Relaxed surfaces of FeB (Cmcm)

Miller indices refer to the conventional cell with roughly a = 2.9 Å, b = 7.5 Å, c = 3.0 Å. A slab's termination, or an adsorbate's site, needn't be the most stable one. Unless it was free, the lattice is the bulk crystal's, which may come from another functional.

A (111) slab (12 B and 12 Fe atoms, net moment 24.6 μB), relaxed in r2SCAN:
24
Lattice="4.0647 0 0 -1.0379 3.9875 0 0 0 24.8112" pbc="T T F"
B 0.003 3.719 7.088
Fe 1.061 1.816 7.336
B 3.095 2.376 7.546
Fe 3.03 0.211 7.64
B -0.097 1.575 9.011
Fe -0.006 3.7 9.238
Fe 1.983 2.107 9.606
B 3.069 0.258 9.788
B 2.972 3.429 11.047
Fe -0.012 1.582 11.186
Fe 0.948 3.953 11.623
B 2.028 2.109 11.78
B 2.988 1.287 13.031
Fe 3.03 3.43 13.188
Fe 0.963 1.814 13.625
B 1.006 3.955 13.764
B 1.947 3.138 15.023
Fe 3.032 1.289 15.205
Fe -0.081 3.684 15.573
B 1.048 1.821 15.8
Fe 1.985 3.185 17.171
B 1.92 1.02 17.265
Fe -0.11 1.58 17.476
B -0.09 3.664 17.724

A (010) slab (6 B and 6 Fe atoms, net moment 11.7 μB), relaxed in r2SCAN:
12
Lattice="2.9048 0 0 0 2.9223 0 0 0 23.9457" pbc="T T F"
Fe 0 0.731 7.198
B 1.452 2.192 7.549
B 1.452 0.731 8.636
Fe 0 2.192 9.301
Fe 1.452 0.731 10.853
B 0 2.192 11.475
B 0 0.731 12.471
Fe 1.452 2.192 13.093
Fe 0 0.731 14.644
B 1.452 2.192 15.309
B 1.452 0.731 16.397
Fe 0 2.192 16.747
